Relaxed surfaces of MgPd4Au4 (I4/mmm)

Miller indices refer to the conventional cell with roughly a = 8.5 Å, c = 4.1 Å. A slab's termination, or an adsorbate's site, needn't be the most stable one. Unless it was free, the lattice is the bulk crystal's, which may come from another functional.

A (301) slab (16 Au, 4 Mg and 16 Pd atoms), relaxed in RPBE:
36
Lattice="8.5903 0 0 4.2951 7.5705 0 0 0 21.3955" pbc="T T F"
Au 2.864 1.667 7.126
Au 5.726 1.667 7.126
Au 5.735 6.703 7.079
Au 11.446 6.703 7.079
Pd 8.59 1.634 7.201
Mg 4.295 4.172 7.176
Pd 7.154 4.186 7.23
Pd 10.026 4.186 7.23
Pd 8.59 6.685 7.228
Pd 2.861 0.013 9.521
Pd 5.73 0.013 9.521
Mg 8.59 0.012 9.471
Au 1.438 2.529 9.533
Pd 4.295 2.541 9.508
Au 7.152 2.529 9.533
Au 5.726 5.066 9.512
Au 11.455 5.066 9.512
Pd 8.59 5.063 9.567
Pd 4.295 5.93 11.829
Au 1.438 0.893 11.863
Pd 4.295 0.882 11.888
Au 7.152 0.893 11.863
Pd 2.861 3.409 11.875
Pd 5.73 3.409 11.875
Mg 8.59 3.411 11.924
Au 7.16 5.927 11.883
Au 10.021 5.927 11.883
Pd 8.59 1.789 14.194
Pd 4.295 4.308 14.167
Pd 5.731 6.807 14.166
Mg 8.59 6.821 14.22
Pd 11.449 6.807 14.166
Au 2.864 1.756 14.269
Au 5.726 1.756 14.269
Au 7.15 4.29 14.317
Au 10.03 4.29 14.317

A (301) slab with O added as an adsorbate (16 Au, 4 Mg, 1 O and 16 Pd atoms), relaxed in RPBE with the first 18 atoms held:
37
Lattice="8.5903 0 0 4.2951 7.5705 0 0 0 21.3955" pbc="T T F"
Au 5.735 6.703 5.829
Au 11.446 6.703 5.829
Au 2.864 1.667 5.876
Au 5.726 1.667 5.876
Mg 4.295 4.172 5.926
Pd 8.59 1.634 5.951
Pd 7.154 4.186 5.98
Pd 10.026 4.186 5.98
Pd 8.59 6.685 5.978
Mg 8.59 0.012 8.221
Pd 2.861 0.013 8.271
Pd 5.73 0.013 8.271
Au 1.438 2.529 8.283
Pd 4.295 2.541 8.258
Au 7.152 2.529 8.283
Au 5.726 5.066 8.262
Pd 8.59 5.063 8.317
Au 11.455 5.066 8.262
Au 1.427 0.891 10.591
Pd 4.29 0.892 10.633
Au 7.152 0.89 10.617
Pd 2.856 3.421 10.608
Pd 5.719 3.409 10.643
Pd 4.291 5.925 10.591
Au 7.171 5.942 10.64
Mg 8.58 3.419 10.668
Au 10.008 5.951 10.657
Pd 8.603 1.808 12.93
Pd 4.306 4.325 12.918
Pd 5.741 6.82 12.899
Pd 11.532 6.77 12.945
Au 2.837 1.771 12.98
Au 10.027 4.265 13.033
Au 5.705 1.889 13.052
Au 7.165 4.323 13.06
Mg 8.521 6.811 13.153
O 10.056 7.568 14.106

A (301) slab with O added as an adsorbate (16 Au, 4 Mg, 1 O and 16 Pd atoms), relaxed in RPBE with the first 18 atoms held:
37
Lattice="8.5903 0 0 4.2951 7.5705 0 0 0 21.3955" pbc="T T F"
Au 5.735 6.703 5.829
Au 11.446 6.703 5.829
Au 2.864 1.667 5.876
Au 5.726 1.667 5.876
Mg 4.295 4.172 5.926
Pd 8.59 1.634 5.951
Pd 7.154 4.186 5.98
Pd 10.026 4.186 5.98
Pd 8.59 6.685 5.978
Mg 8.59 0.012 8.221
Pd 2.861 0.013 8.271
Pd 5.73 0.013 8.271
Au 1.438 2.529 8.283
Pd 4.295 2.541 8.258
Au 7.152 2.529 8.283
Au 5.726 5.066 8.262
Pd 8.59 5.063 8.317
Au 11.455 5.066 8.262
Au 1.427 0.876 10.604
Pd 4.291 0.872 10.641
Au 7.149 0.878 10.589
Pd 2.872 3.408 10.596
Pd 5.761 3.414 10.639
Pd 4.307 5.928 10.587
Mg 8.583 3.413 10.702
Au 7.164 5.924 10.656
Au 10 5.924 10.655
Pd 8.591 1.75 12.917
Pd 4.289 4.288 12.905
Pd 11.471 6.811 12.895
Au 5.745 1.749 12.997
Au 2.883 1.785 12.978
Au 10.078 4.266 13.044
Pd 5.685 6.812 12.978
Mg 8.696 6.86 13.13
Au 7.196 4.157 13.217
O 7.202 6.116 14.148

A (301) slab with O2H added as an adsorbate (16 Au, 1 H, 4 Mg, 2 O and 16 Pd atoms), relaxed in RPBE with the first 18 atoms held:
39
Lattice="8.5903 0 0 4.2951 7.5705 0 0 0 21.3955" pbc="T T F"
Au 5.735 6.703 5.829
Au 11.446 6.703 5.829
Au 2.864 1.667 5.876
Au 5.726 1.667 5.876
Mg 4.295 4.172 5.926
Pd 8.59 1.634 5.951
Pd 7.154 4.186 5.98
Pd 10.026 4.186 5.98
Pd 8.59 6.685 5.978
Mg 8.59 0.012 8.221
Pd 2.861 0.013 8.271
Pd 5.73 0.013 8.271
Au 1.438 2.529 8.283
Pd 4.295 2.541 8.258
Au 7.152 2.529 8.283
Au 5.726 5.066 8.262
Pd 8.59 5.063 8.317
Au 11.455 5.066 8.262
Au 1.428 0.877 10.608
Pd 4.29 0.872 10.648
Au 7.15 0.891 10.6
Pd 2.857 3.429 10.589
Pd 5.713 3.407 10.602
Pd 4.32 5.949 10.612
Mg 8.595 3.408 10.656
Au 7.176 5.939 10.665
Au 10.008 5.94 10.651
Au 2.852 1.839 12.949
Pd 8.588 1.774 12.939
Pd 4.272 4.306 12.914
Pd 11.446 6.811 12.911
Au 5.706 1.726 13.01
Au 7.132 4.185 12.978
Pd 5.704 6.803 12.975
Au 10.005 4.306 13.056
Mg 8.623 6.837 13.212
O 7.214 6.569 14.631
O 7.249 7.526 15.773
H 6.692 7.034 16.404

A (301) slab with O2H added as an adsorbate (16 Au, 1 H, 4 Mg, 2 O and 16 Pd atoms), relaxed in RPBE with the first 18 atoms held:
39
Lattice="8.5903 0 0 4.2951 7.5705 0 0 0 21.3955" pbc="T T F"
Au 5.735 6.703 5.829
Au 11.446 6.703 5.829
Au 2.864 1.667 5.876
Au 5.726 1.667 5.876
Mg 4.295 4.172 5.926
Pd 8.59 1.634 5.951
Pd 7.154 4.186 5.98
Pd 10.026 4.186 5.98
Pd 8.59 6.685 5.978
Mg 8.59 0.012 8.221
Pd 2.861 0.013 8.271
Pd 5.73 0.013 8.271
Au 1.438 2.529 8.283
Pd 4.295 2.541 8.258
Au 7.152 2.529 8.283
Au 5.726 5.066 8.262
Pd 8.59 5.063 8.317
Au 11.455 5.066 8.262
Au 1.434 0.892 10.592
Au 7.15 0.887 10.618
Pd 2.874 3.422 10.6
Pd 5.737 3.402 10.625
Pd 4.29 5.943 10.579
Au 7.178 5.933 10.642
Pd 4.291 0.872 10.656
Mg 8.591 3.418 10.66
Au 10.011 5.953 10.661
Pd 8.606 1.803 12.929
Pd 4.325 4.317 12.912
Pd 5.776 6.819 12.901
Pd 11.562 6.78 12.918
Au 2.846 1.783 12.974
Au 5.73 1.833 13.005
Au 10.04 4.271 13.012
Au 7.178 4.305 13.07
Mg 8.575 6.817 13.215
O 5.118 0.125 14.828
O 10.635 6.918 15.192
H 6.811 0.019 15.723
